Relaxed surfaces of Hf3Pd5Rh2Ag10 (P4/mmm)

Miller indices refer to the conventional cell with roughly a = 4.0 Å, c = 21.0 Å. A slab's termination, or an adsorbate's site, needn't be the most stable one. Unless it was free, the lattice is the bulk crystal's, which may come from another functional.

A (001) slab (10 Ag, 3 Hf, 5 Pd and 2 Rh atoms), relaxed in r2SCAN with the first 12 atoms held:
20
Lattice="3.9575 0 0 0 3.9575 0 0 0 33.8831" pbc="T T F"
Ag 1.979 0 11.828
Ag 0 1.979 11.828
Hf 0 0 14.043
Rh 1.979 1.979 13.98
Pd 1.979 0 16.01
Pd 0 1.979 16.01
Hf 0 0 18.014
Pd 1.979 1.979 18.014
Pd 1.979 0 20.017
Pd 0 1.979 20.017
Hf 0 0 21.984
Rh 1.979 1.979 22.047
Ag 1.979 0 7.516
Ag 0 1.979 7.516
Ag 0 0 9.633
Ag 1.979 1.979 9.678
Ag 1.979 0 24.199
Ag 0 1.979 24.199
Ag 1.979 1.979 26.288
Ag 0 0 26.371
